Relaxed structures from a DFT study of Re on S's site in free-standing monolayer 2H-MoS2

They can include metastable forms and reference structures, such as a clean host or a free molecule. Learned potentials proposed many of the starting structures, and made any amorphous part.

A slab (Mo36ReS71, charge +1, net moment 2 μB), relaxed in HSE06:
108
Lattice="18.902 0 0 -9.451 16.3696 0 0 0 19" pbc="T T F"
S 0.007 1.829 7.788
S 3.165 1.828 7.912
S 15.689 1.803 7.871
S -1.573 4.596 7.885
S 1.587 4.553 7.919
S -7.821 15.432 7.871
S -4.697 15.449 7.943
S 4.68 15.436 7.931
S 7.821 15.415 7.866
S 6.303 1.828 7.967
S 9.444 1.825 7.977
S 12.58 1.829 7.958
S 4.733 4.554 7.966
S 7.876 4.553 7.985
S 11.02 4.555 7.983
S 14.166 4.556 7.96
S -3.16 7.277 7.974
S 0.004 7.297 7.952
S 3.157 7.272 7.974
S 6.304 7.276 7.988
S 9.45 7.277 7.993
S 12.596 7.279 7.989
S -4.732 9.999 7.988
S -1.581 10.004 7.977
S 1.576 10.003 7.974
S 4.728 9.995 7.983
S 7.877 9.998 7.987
S 11.024 10 7.989
S -6.303 12.72 7.971
S -3.15 12.723 7.973
S -0.005 12.727 7.973
S 3.141 12.718 7.967
S 6.3 12.711 7.963
S 9.451 12.722 7.961
S -1.571 15.459 7.969
S 1.558 15.457 7.964
Mo -0.008 0.013 9.319
Mo 17.332 2.708 9.343
Mo 1.526 2.695 9.423
Mo 6.284 16.366 9.431
Mo 3.159 0.013 9.454
Mo 6.3 0.003 9.509
Mo 9.447 0.002 9.52
Mo 12.592 0.001 9.499
Mo 4.709 2.732 9.501
Mo 7.869 2.731 9.527
Mo 11.023 2.731 9.524
Mo 14.181 2.727 9.487
Mo -3.139 5.438 9.497
Mo 0.011 5.45 9.466
Mo 3.143 5.438 9.506
Mo 6.297 5.455 9.532
Mo 9.449 5.458 9.539
Mo 12.603 5.455 9.528
Mo -1.575 8.177 9.516
Mo 1.576 8.179 9.516
Mo 4.724 8.178 9.533
Mo 7.875 8.185 9.541
Mo 11.024 8.185 9.542
Mo 14.176 8.179 9.535
Mo -3.153 10.91 9.529
Mo -0.002 10.909 9.524
Mo 3.15 10.909 9.525
Mo 6.301 10.912 9.53
Mo 9.45 10.919 9.531
Mo 12.597 10.916 9.534
Mo -4.729 13.644 9.511
Mo -1.578 13.641 9.521
Mo 1.572 13.64 9.517
Mo 4.722 13.636 9.502
Mo -7.883 13.662 9.493
Mo 7.877 13.654 9.489
S 3.078 1.812 11.012
S 15.826 1.794 10.991
S -1.508 4.464 10.997
S 1.532 4.478 11.017
S 0.003 7.25 11.046
S -4.741 15.476 11.038
S 4.734 15.469 11.022
S -7.906 15.567 10.984
S 7.892 15.56 10.99
S 6.277 1.819 11.061
S 9.447 1.818 11.073
S 12.617 1.817 11.051
S 4.709 4.536 11.064
S 7.87 4.544 11.082
S 11.03 4.543 11.08
S 14.195 4.532 11.053
S -3.137 7.247 11.064
S 3.139 7.252 11.067
S 6.295 7.271 11.085
S 9.449 7.275 11.091
S 12.604 7.269 11.085
S -4.726 10.003 11.081
S -1.575 9.994 11.071
S 1.574 9.996 11.07
S 4.723 10.002 11.078
S 7.875 10.011 11.084
S 11.023 10.012 11.085
S -3.158 12.737 11.068
S -0.001 12.732 11.068
S 3.153 12.735 11.063
S -6.316 12.759 11.06
S 6.309 12.753 11.055
S 9.45 12.762 11.052
S -1.582 15.463 11.066
S 1.578 15.463 11.061
Re -0.246 1.621 11.212

A slab (Mo36ReS71, charge +1), relaxed in HSE06:
108
Lattice="18.902 0 0 -9.451 16.3696 0 0 0 19" pbc="T T F"
S -0.161 1.744 7.642
S 1.577 4.768 7.697
S 3.322 1.709 7.883
S 15.71 1.832 7.913
S -1.644 4.552 7.868
S -0.031 7.331 7.934
S 7.804 15.412 7.88
S 6.346 1.809 8.017
S 9.468 1.817 8.011
S 12.591 1.822 7.988
S 4.77 4.535 7.974
S 7.892 4.556 8.016
S 11.019 4.558 8.015
S 14.138 4.557 7.974
S -3.185 7.298 7.983
S 3.173 7.276 7.986
S 6.313 7.286 8.019
S 9.454 7.291 8.034
S 12.583 7.295 8.024
S -4.751 10.026 8.04
S -1.596 10.021 8.008
S 1.571 10.003 8
S 4.727 9.994 8.017
S 7.886 10.012 8.034
S 11.024 10.023 8.049
S -3.16 12.73 8.039
S -0.008 12.725 8.017
S 3.138 12.715 8.003
S 6.29 12.708 7.996
S 9.482 12.746 8.024
S -4.697 15.438 8.044
S -1.563 15.449 8.024
S 1.566 15.45 8.003
S 4.685 15.442 7.961
S -7.821 15.479 8.012
S -6.334 12.755 8.061
Mo 1.512 2.742 8.895
Mo 18.828 0.044 9.372
Mo -1.536 2.693 9.378
Mo -0.052 5.433 9.389
Mo 12.601 0 9.534
Mo 15.741 0.007 9.464
Mo 4.756 2.732 9.545
Mo 14.187 2.732 9.513
Mo 3.145 5.39 9.468
Mo 15.739 5.444 9.492
Mo -1.589 8.18 9.526
Mo 1.563 8.158 9.517
Mo 4.719 13.639 9.534
Mo 7.872 13.656 9.516
Mo 3.238 0.021 9.621
Mo 7.904 2.732 9.562
Mo 11.04 2.732 9.556
Mo 6.301 5.459 9.555
Mo 9.454 5.466 9.573
Mo 12.598 5.462 9.557
Mo 4.721 8.171 9.56
Mo 7.877 8.192 9.581
Mo 11.021 8.197 9.589
Mo 14.166 8.189 9.567
Mo -3.158 10.91 9.581
Mo -0.005 10.9 9.558
Mo 3.145 10.899 9.557
Mo 6.296 10.912 9.568
Mo 9.449 10.936 9.589
Mo 12.586 10.933 9.605
Mo -4.726 13.641 9.596
Mo -1.57 13.634 9.577
Mo 1.575 13.633 9.557
Mo -7.902 13.703 9.59
Mo -3.124 16.359 9.58
Mo 0.013 16.367 9.564
S 1.44 4.222 10.803
Re 1.16 1.763 10.908
S 15.852 1.82 11
S -1.541 4.464 10.964
S -0.014 7.193 11.019
S 7.88 15.542 10.993
S 6.342 1.837 11.103
S 9.478 1.82 11.11
S 12.638 1.819 11.085
S 4.696 4.544 11.072
S 11.037 4.546 11.112
S 14.199 4.537 11.074
S 7.876 4.552 11.113
S -3.141 7.241 11.077
S 3.116 7.193 11.051
S 6.29 7.27 11.117
S 9.448 7.279 11.132
S 12.605 7.271 11.121
S -4.729 9.999 11.133
S -1.572 9.974 11.104
S 1.569 9.962 11.092
S 4.713 9.991 11.112
S 7.866 10.016 11.128
S 11.013 10.015 11.146
S -3.141 12.721 11.134
S 0.011 12.715 11.113
S 3.156 12.727 11.098
S -6.333 12.772 11.143
S 6.302 12.759 11.087
S 9.419 12.783 11.115
S -4.671 15.426 11.148
S -1.547 15.456 11.125
S 1.595 15.457 11.101
S 4.746 15.478 11.058
S -7.955 15.698 11.144
S 3.442 1.696 11.358

A slab (Mo36ReS71, net moment 3 μB), relaxed in HSE06:
108
Lattice="18.902 0 0 -9.451 16.3696 0 0 0 19" pbc="T T F"
S 0 1.819 7.776
S 3.184 1.807 7.812
S 15.719 1.807 7.813
S -1.582 4.582 7.812
S 1.581 4.583 7.812
S -7.848 15.437 7.813
S 7.849 15.437 7.813
S 6.309 1.821 7.882
S 9.451 1.821 7.896
S 12.593 1.821 7.882
S 7.878 4.548 7.897
S 11.024 4.548 7.897
S 4.732 4.551 7.877
S 14.17 4.551 7.877
S -3.157 7.281 7.882
S 0 7.299 7.866
S 3.157 7.282 7.882
S 6.303 7.277 7.897
S 9.451 7.275 7.902
S 12.599 7.277 7.897
S -4.727 10.002 7.896
S -1.577 10.01 7.889
S 1.577 10.01 7.889
S 4.728 10.003 7.896
S 7.876 10 7.897
S 11.026 10.001 7.897
S -6.298 12.723 7.883
S -3.146 12.727 7.889
S 0 12.732 7.893
S 3.146 12.727 7.889
S 6.299 12.723 7.882
S 9.452 12.724 7.877
S -4.705 15.448 7.866
S 4.705 15.448 7.866
S -1.569 15.459 7.889
S 1.569 15.459 7.889
Mo 0.001 0 9.312
Mo -1.575 2.728 9.312
Mo 1.576 2.729 9.311
Mo 3.148 0.002 9.379
Mo 6.301 0.001 9.428
Mo 9.451 0 9.441
Mo 12.602 0 9.427
Mo 15.754 0.001 9.38
Mo 4.715 2.726 9.412
Mo 7.873 2.728 9.442
Mo 11.029 2.728 9.442
Mo 14.187 2.726 9.411
Mo -3.143 5.449 9.411
Mo 3.143 5.449 9.412
Mo -0.001 5.454 9.379
Mo 6.298 5.455 9.44
Mo 9.451 5.456 9.448
Mo 12.604 5.455 9.439
Mo -4.724 8.182 9.442
Mo -1.576 8.184 9.427
Mo 1.576 8.185 9.427
Mo 4.724 8.183 9.442
Mo 7.876 8.185 9.448
Mo 11.027 8.185 9.448
Mo -6.302 10.915 9.442
Mo -3.15 10.913 9.441
Mo 0 10.913 9.439
Mo 3.151 10.913 9.441
Mo 6.302 10.915 9.442
Mo 9.451 10.916 9.44
Mo -4.726 13.641 9.428
Mo -1.575 13.641 9.439
Mo 1.576 13.642 9.439
Mo 4.727 13.641 9.427
Mo -7.878 13.651 9.412
Mo 7.879 13.651 9.412
S 3.077 1.812 10.925
S 15.825 1.812 10.925
S -1.533 4.487 10.924
S 1.532 4.487 10.924
S -7.906 15.528 10.925
S 7.907 15.527 10.924
S 6.28 1.819 10.975
S 9.451 1.818 10.989
S 12.622 1.819 10.975
S 4.708 4.537 10.968
S 7.87 4.545 10.991
S 11.032 4.545 10.991
S 14.194 4.537 10.968
S -3.14 7.257 10.975
S 0 7.254 10.957
S 3.14 7.258 10.975
S 6.296 7.271 10.991
S 9.451 7.275 10.996
S 12.607 7.271 10.991
S -4.725 10.003 10.99
S -1.574 9.997 10.984
S 1.575 9.997 10.984
S 4.725 10.004 10.989
S 7.877 10.01 10.992
S 11.025 10.009 10.992
S -6.311 12.749 10.975
S -3.155 12.735 10.985
S 0 12.732 10.987
S 3.156 12.736 10.984
S 6.311 12.75 10.975
S 9.451 12.752 10.969
S -4.744 15.471 10.957
S -1.581 15.463 10.984
S 1.581 15.463 10.984
S 4.744 15.471 10.957
Re 0.003 1.819 11.224

A slab (Mo36ReS71, charge -1, net moment 2 μB), relaxed in r2SCAN+rVV10:
108
Lattice="19.0338 0 0 -9.5169 16.4837 0 0 0 19" pbc="T T F"
S 3.323 1.747 7.833
S 15.711 1.747 7.833
S 6.413 1.801 7.946
S 12.621 1.801 7.946
S 9.517 1.811 7.966
S 0 1.91 7.986
S -1.598 4.643 7.974
S 1.598 4.643 7.974
S 4.774 4.602 7.983
S 7.941 4.596 7.983
S 11.094 4.596 7.983
S 14.261 4.602 7.983
S -3.183 7.339 8.039
S 3.184 7.339 8.039
S 6.352 7.358 8.022
S 9.517 7.361 8.019
S 12.683 7.358 8.022
S -4.768 10.085 8.046
S -1.588 10.057 8.049
S 1.589 10.057 8.049
S 4.769 10.085 8.046
S 7.938 10.108 8.044
S 11.096 10.108 8.044
S -6.361 12.838 8.035
S -3.169 12.793 8.024
S 0 12.783 8.023
S 3.169 12.793 8.024
S 6.361 12.838 8.035
S 9.517 12.861 8.048
S -4.726 15.522 7.981
S -1.57 15.525 7.983
S 1.571 15.525 7.983
S 4.726 15.522 7.981
S -7.953 15.608 8.009
S 7.954 15.608 8.009
S 0 7.334 8.051
Mo 1.836 2.738 9.407
Mo 17.199 2.739 9.407
Mo 3.219 0.005 9.512
Mo 15.815 0.005 9.512
Mo 4.833 2.712 9.483
Mo 7.953 2.74 9.522
Mo 11.082 2.74 9.522
Mo 14.201 2.712 9.483
Mo 6.36 5.501 9.546
Mo 9.517 5.506 9.548
Mo 12.674 5.501 9.546
Mo -3.141 16.466 9.527
Mo 0 16.465 9.536
Mo 3.142 16.466 9.527
Mo 0 0.112 9.559
Mo 0 5.514 9.595
Mo 3.185 5.489 9.563
Mo 15.85 5.489 9.563
Mo -1.591 8.233 9.609
Mo 1.591 8.233 9.609
Mo 4.769 8.249 9.594
Mo 14.266 8.249 9.594
Mo 7.936 8.263 9.585
Mo 11.099 8.263 9.585
Mo -6.352 11.013 9.6
Mo -3.173 10.984 9.599
Mo 0 10.973 9.6
Mo 3.173 10.984 9.599
Mo 6.352 11.013 9.6
Mo 9.517 11.026 9.604
Mo -4.747 13.73 9.572
Mo -1.58 13.718 9.569
Mo 1.581 13.718 9.569
Mo 4.748 13.73 9.572
Mo -7.932 13.791 9.587
Mo 7.933 13.791 9.587
Re 0 2.549 10.971
S 3.27 1.812 11.053
S 6.382 1.818 11.074
S 9.517 1.821 11.085
S 12.653 1.818 11.074
S 15.765 1.812 11.053
S -1.583 4.488 11.131
S 1.584 4.487 11.131
S 4.791 4.539 11.074
S 14.243 4.539 11.074
S 7.94 4.569 11.092
S 11.095 4.569 11.092
S -3.189 7.301 11.144
S 3.189 7.301 11.144
S 6.358 7.316 11.13
S 9.517 7.325 11.127
S 12.676 7.316 11.13
S -3.167 12.824 11.139
S 0 12.816 11.138
S 3.167 12.824 11.138
S -6.348 12.863 11.143
S 6.349 12.863 11.143
S 9.517 12.883 11.149
S -4.736 15.577 11.093
S -1.577 15.563 11.104
S 1.577 15.563 11.104
S 4.736 15.577 11.093
S -7.934 15.694 11.108
S 7.935 15.694 11.108
S 0 7.321 11.167
S -4.768 10.081 11.153
S -1.591 10.066 11.16
S 1.591 10.066 11.16
S 4.768 10.081 11.153
S 7.936 10.094 11.153
S 11.099 10.094 11.153

A slab (Mo36ReS71, charge -1, net moment 4 μB), relaxed in r2SCAN+rVV10:
108
Lattice="19.0338 0 0 -9.5169 16.4837 0 0 0 19" pbc="T T F"
S 0 1.831 7.801
S 3.208 1.82 7.837
S 15.821 1.816 7.825
S -1.584 4.62 7.832
S 1.591 4.614 7.839
S -7.892 15.547 7.832
S 7.895 15.54 7.824
S 6.354 1.833 7.9
S 9.516 1.832 7.911
S 12.676 1.829 7.895
S 4.765 4.581 7.898
S 7.935 4.58 7.912
S 11.102 4.58 7.912
S 14.27 4.578 7.896
S -3.178 7.332 7.902
S 3.18 7.33 7.901
S 6.348 7.329 7.913
S 9.518 7.327 7.917
S 12.689 7.328 7.913
S 0.001 7.353 7.885
S -4.76 10.072 7.915
S -1.588 10.079 7.908
S 1.588 10.08 7.907
S 4.76 10.07 7.912
S 7.933 10.073 7.913
S 11.104 10.074 7.915
S -6.341 12.813 7.903
S -3.169 12.816 7.908
S -0.002 12.818 7.91
S 3.167 12.814 7.905
S 6.337 12.81 7.896
S 9.515 12.817 7.897
S -4.734 15.554 7.886
S -1.579 15.564 7.908
S 1.578 15.564 7.905
S 4.733 15.552 7.881
Mo 1.595 2.749 9.343
Mo 17.43 2.75 9.334
Mo 9.512 16.464 9.33
Mo 3.181 0.007 9.411
Mo 12.686 0 9.449
Mo 15.861 0.003 9.404
Mo 4.751 2.74 9.438
Mo 14.277 2.733 9.431
Mo -3.162 5.485 9.438
Mo 0.006 5.5 9.411
Mo 3.163 5.487 9.439
Mo -7.932 13.749 9.439
Mo 4.757 13.733 9.45
Mo 7.922 13.745 9.433
Mo 6.346 0 9.453
Mo 9.518 0 9.464
Mo 7.93 2.747 9.465
Mo 11.105 2.745 9.463
Mo 6.345 5.495 9.461
Mo 9.519 5.495 9.469
Mo 12.694 5.492 9.46
Mo -4.757 8.238 9.466
Mo -1.584 8.242 9.453
Mo 1.586 8.242 9.453
Mo 4.759 8.239 9.466
Mo 7.932 8.243 9.47
Mo 11.104 8.243 9.471
Mo -6.346 10.993 9.467
Mo -3.171 10.99 9.466
Mo -0.001 10.988 9.464
Mo 3.173 10.99 9.464
Mo 6.345 10.992 9.464
Mo 9.518 10.997 9.462
Mo -4.756 13.736 9.455
Mo -1.587 13.734 9.464
Mo 1.585 13.734 9.462
S 3.103 1.829 10.962
S 6.329 1.832 11.009
S 9.517 1.83 11.018
S 12.706 1.828 11.006
S 15.936 1.822 10.961
S -1.541 4.517 10.956
S 1.547 4.519 10.96
S 4.743 4.568 10.998
S 7.928 4.578 11.02
S 11.11 4.577 11.018
S 14.293 4.56 10.994
S -3.161 7.308 11.006
S 0.001 7.31 10.993
S 3.164 7.31 11.008
S 6.342 7.323 11.02
S 9.518 7.326 11.025
S 12.695 7.32 11.02
S -4.759 10.072 11.021
S -1.585 10.068 11.016
S 1.587 10.069 11.015
S 4.758 10.072 11.019
S 7.933 10.081 11.02
S 11.101 10.081 11.021
S -6.354 12.84 11.008
S -3.176 12.823 11.017
S 0 12.819 11.017
S 3.177 12.824 11.014
S 6.35 12.837 11.007
S 9.512 12.846 10.996
S -7.961 15.644 10.958
S -4.771 15.576 10.993
S -1.589 15.57 11.015
S 1.591 15.569 11.013
S 4.772 15.575 10.986
S 7.959 15.642 10.961
Re -0.033 1.795 11.199

A slab (Mo36ReS71, charge -1), relaxed in r2SCAN+rVV10:
108
Lattice="19.0338 0 0 -9.5169 16.4837 0 0 0 19" pbc="T T F"
S 1.593 4.757 7.788
S 7.777 15.472 7.786
S 0.043 1.807 7.906
S -0.024 7.378 7.948
S 3.184 7.399 7.914
S 4.74 10.083 7.933
S 6.287 12.773 7.914
S 4.701 15.562 7.948
S 3.239 1.783 7.979
S 6.352 1.835 8.029
S 9.528 1.832 8.025
S 12.71 1.836 8.008
S 15.901 1.832 7.972
S -1.567 4.544 7.972
S 4.797 4.576 7.95
S 7.966 4.565 7.997
S 11.139 4.565 8.019
S 14.311 4.558 8.021
S -3.166 7.306 8.009
S 6.369 7.325 7.952
S 9.552 7.306 7.991
S 12.719 7.302 8.019
S 11.133 10.05 7.997
S -4.754 10.063 8.025
S -1.613 10.095 8.001
S 1.554 10.111 7.955
S 7.944 10.053 7.952
S -6.345 12.813 8.029
S -3.199 12.837 8.039
S -0.041 12.844 8.003
S 3.123 12.829 7.954
S 9.539 12.79 7.95
S -7.856 15.536 7.98
S -1.613 15.582 8.039
S 1.553 15.58 8.001
S -4.774 15.577 8.069
Mo 1.698 2.957 9.368
Mo 3.199 5.571 9.447
Mo 7.878 13.675 9.447
Mo 9.387 16.282 9.368
Mo -1.49 2.692 9.512
Mo 4.749 2.777 9.546
Mo 0.029 5.529 9.474
Mo 6.362 5.504 9.518
Mo 7.943 8.235 9.518
Mo -1.585 8.255 9.544
Mo 1.586 8.275 9.494
Mo 4.765 8.265 9.49
Mo -0.015 11.005 9.545
Mo 3.156 10.998 9.505
Mo 6.328 10.971 9.49
Mo 9.517 10.969 9.518
Mo 1.565 13.741 9.545
Mo 4.729 13.719 9.494
Mo 11.072 13.731 9.546
Mo 6.329 16.44 9.473
Mo 3.161 16.476 9.544
Mo 6.332 0.013 9.607
Mo 9.509 0.005 9.58
Mo 11.128 2.739 9.576
Mo 14.325 2.719 9.558
Mo 7.943 2.754 9.575
Mo -3.123 5.465 9.558
Mo 9.541 5.487 9.559
Mo 12.724 5.474 9.578
Mo -4.74 8.224 9.576
Mo 11.122 8.225 9.559
Mo -3.181 10.994 9.581
Mo 12.689 10.976 9.575
Mo -4.777 13.741 9.607
Mo -1.605 13.747 9.587
Mo 3.174 0 9.651
Re 0.722 1.41 10.812
S 1.625 4.663 11.004
S 3.181 7.361 11.039
S 6.318 12.795 11.038
S 7.875 15.491 11.004
S 9.53 1.838 11.133
S 12.732 1.811 11.117
S 15.983 1.768 11.071
S 6.329 1.874 11.131
S -1.471 4.505 11.072
S 14.333 4.545 11.121
S 4.744 4.64 11.055
S 7.932 4.599 11.106
S 11.126 4.572 11.128
S -3.133 7.299 11.117
S 0.022 7.334 11.059
S 6.342 7.341 11.062
S 9.518 7.326 11.101
S 12.707 7.31 11.128
S -4.758 10.059 11.134
S -1.579 10.074 11.114
S 1.589 10.08 11.073
S 4.751 10.077 11.054
S 7.916 10.068 11.062
S 11.086 10.062 11.107
S -6.39 12.814 11.131
S -3.182 12.817 11.149
S -0.002 12.821 11.117
S 3.167 12.814 11.073
S 9.457 12.803 11.055
S 4.762 15.544 11.058
S -1.588 15.578 11.149
S 1.589 15.561 11.114
S 3.137 1.861 11.211
S -7.971 15.586 11.214
S -4.749 15.563 11.177

A slab (Mo36ReS71, charge -1, net moment 2 μB), relaxed in HSE06:
108
Lattice="18.902 0 0 -9.451 16.3696 0 0 0 19" pbc="T T F"
S 3.302 1.735 7.845
S 15.601 1.736 7.845
S 6.369 1.788 7.951
S 9.451 1.798 7.969
S 12.533 1.788 7.951
S 0 1.901 8.007
S -1.589 4.609 7.984
S 1.589 4.609 7.984
S 4.741 4.571 7.989
S 7.886 4.564 7.986
S 11.016 4.564 7.986
S 14.161 4.571 7.989
S -3.161 7.287 8.043
S 3.161 7.287 8.043
S 6.308 7.307 8.024
S 9.451 7.31 8.021
S 12.595 7.307 8.024
S -4.735 10.015 8.048
S 4.735 10.015 8.048
S 7.883 10.038 8.045
S 11.019 10.038 8.045
S -6.317 12.749 8.038
S -3.147 12.704 8.026
S 0 12.694 8.025
S 3.147 12.704 8.026
S 6.317 12.749 8.038
S -4.694 15.415 7.985
S -1.559 15.417 7.986
S 1.56 15.417 7.986
S 4.694 15.415 7.985
S -7.899 15.499 8.015
S 7.899 15.499 8.014
S 0 7.281 8.055
S -1.577 9.986 8.052
S 1.578 9.986 8.052
S 9.451 12.772 8.051
Mo 1.825 2.717 9.415
Mo 17.078 2.717 9.415
Mo 3.198 0.003 9.511
Mo 15.704 0.003 9.511
Mo 4.803 2.695 9.483
Mo 7.899 2.72 9.517
Mo 11.004 2.72 9.518
Mo 14.099 2.695 9.483
Mo 6.317 5.464 9.542
Mo 9.451 5.468 9.542
Mo 12.585 5.464 9.542
Mo -3.119 16.351 9.523
Mo 0 16.351 9.531
Mo 3.119 16.351 9.523
Mo 0 0.103 9.556
Mo 0 5.475 9.592
Mo 3.167 5.453 9.561
Mo 15.736 5.452 9.561
Mo -1.58 8.177 9.604
Mo 1.581 8.177 9.604
Mo 4.736 8.192 9.589
Mo 7.881 8.206 9.578
Mo 11.021 8.206 9.579
Mo 14.166 8.192 9.589
Mo -6.308 10.936 9.594
Mo -3.151 10.907 9.593
Mo 0 10.897 9.594
Mo 3.151 10.907 9.592
Mo 6.308 10.936 9.594
Mo 9.451 10.948 9.597
Mo -4.714 13.634 9.567
Mo -1.569 13.622 9.563
Mo 1.569 13.622 9.563
Mo 4.714 13.634 9.567
Mo -7.878 13.694 9.583
Mo 7.878 13.694 9.583
S 3.257 1.796 11.048
S 15.646 1.796 11.048
Re 0.001 2.514 10.996
S 6.341 1.805 11.063
S 9.451 1.808 11.072
S 12.562 1.805 11.063
S -1.58 4.46 11.121
S 1.581 4.46 11.12
S 4.762 4.508 11.063
S 7.886 4.537 11.079
S 11.016 4.537 11.079
S 14.14 4.508 11.064
S -3.169 7.254 11.132
S 3.169 7.254 11.132
S 6.315 7.266 11.116
S 9.451 7.274 11.113
S 12.587 7.266 11.117
S -4.735 10.011 11.139
S -1.58 9.997 11.146
S 1.58 9.997 11.146
S 4.735 10.011 11.139
S 7.881 10.023 11.138
S 11.022 10.023 11.138
S -3.144 12.735 11.125
S 0 12.727 11.123
S 3.145 12.735 11.125
S -6.304 12.772 11.13
S 6.304 12.772 11.13
S 9.451 12.79 11.136
S -4.701 15.467 11.081
S -1.565 15.455 11.09
S 1.566 15.455 11.09
S 4.701 15.467 11.081
S -7.878 15.581 11.098
S 7.878 15.58 11.098
S 0 7.271 11.155

A slab (Mo36ReS71, charge -1), relaxed in HSE06:
108
Lattice="18.902 0 0 -9.451 16.3696 0 0 0 19" pbc="T T F"
S 1.581 4.726 7.798
S 7.724 15.366 7.799
S 0.046 1.792 7.928
S 3.161 7.35 7.918
S 4.707 10.015 7.937
S 6.241 12.685 7.918
S 3.216 1.768 7.991
S 6.306 1.822 8.036
S 9.462 1.82 8.03
S 12.622 1.824 8.015
S 15.792 1.821 7.981
S -1.557 4.511 7.981
S 4.762 4.544 7.958
S 7.911 4.533 8.002
S 11.062 4.533 8.024
S 14.212 4.527 8.027
S -3.144 7.254 8.015
S -0.025 7.327 7.954
S 6.324 7.274 7.956
S 9.486 7.255 7.995
S 12.631 7.251 8.024
S -4.721 9.994 8.03
S -1.603 10.026 8.006
S 1.542 10.042 7.958
S 7.889 9.984 7.956
S 11.056 9.98 8.002
S -6.301 12.725 8.036
S -3.178 12.748 8.045
S 3.101 12.742 7.958
S 9.472 12.701 7.958
S -0.042 12.756 8.007
S -7.799 15.428 7.991
S -1.603 15.476 8.045
S 1.542 15.473 8.006
S 4.669 15.456 7.954
S -4.743 15.47 8.076
Mo 1.686 2.94 9.376
Mo 3.178 5.537 9.446
Mo 7.82 13.577 9.446
Mo 9.323 16.167 9.376
Mo -1.483 2.675 9.514
Mo 4.717 2.759 9.546
Mo 0.028 5.493 9.474
Mo 6.318 5.467 9.515
Mo -1.575 8.199 9.541
Mo 1.575 8.22 9.49
Mo 4.732 8.209 9.485
Mo 7.888 8.178 9.513
Mo -0.015 10.929 9.541
Mo 3.134 10.923 9.501
Mo 6.283 10.895 9.485
Mo 9.451 10.892 9.515
Mo 1.553 13.647 9.541
Mo 4.695 13.624 9.491
Mo 10.995 13.633 9.546
Mo 6.283 16.327 9.474
Mo 3.138 16.363 9.542
Mo 6.288 0.013 9.605
Mo 9.442 0.005 9.577
Mo 7.887 2.735 9.572
Mo 11.05 2.722 9.573
Mo 14.224 2.702 9.558
Mo -3.104 5.428 9.558
Mo 9.474 5.449 9.555
Mo 12.634 5.437 9.575
Mo -4.708 8.167 9.573
Mo 11.044 8.168 9.555
Mo -3.159 10.918 9.577
Mo 12.601 10.9 9.572
Mo -4.743 13.646 9.605
Mo -1.594 13.652 9.584
Mo -6.298 16.368 9.652
Re 0.719 1.405 10.819
S 1.616 4.642 10.998
S 4.711 4.611 11.044
S 0.022 7.286 11.048
S 3.16 7.314 11.027
S 6.298 7.292 11.049
S 4.717 10.008 11.041
S 7.86 9.998 11.049
S 6.272 12.704 11.027
S 9.388 12.712 11.044
S 4.727 15.436 11.048
S 7.815 15.377 10.999
S 9.463 1.826 11.122
S 12.642 1.798 11.106
S 15.868 1.756 11.064
S 6.286 1.862 11.121
S -1.463 4.478 11.064
S 11.047 4.541 11.116
S 14.232 4.515 11.112
S 7.877 4.568 11.095
S -3.112 7.25 11.106
S 9.45 7.276 11.088
S 12.617 7.26 11.116
S -4.725 9.989 11.122
S -1.568 10.005 11.103
S 1.578 10.012 11.061
S 11.008 9.992 11.095
S -6.345 12.723 11.121
S -3.159 12.728 11.138
S -0.002 12.733 11.105
S 3.144 12.726 11.061
S -1.577 15.47 11.138
S 1.578 15.453 11.103
S 3.123 1.849 11.202
S -7.917 15.468 11.201
S -4.714 15.454 11.169
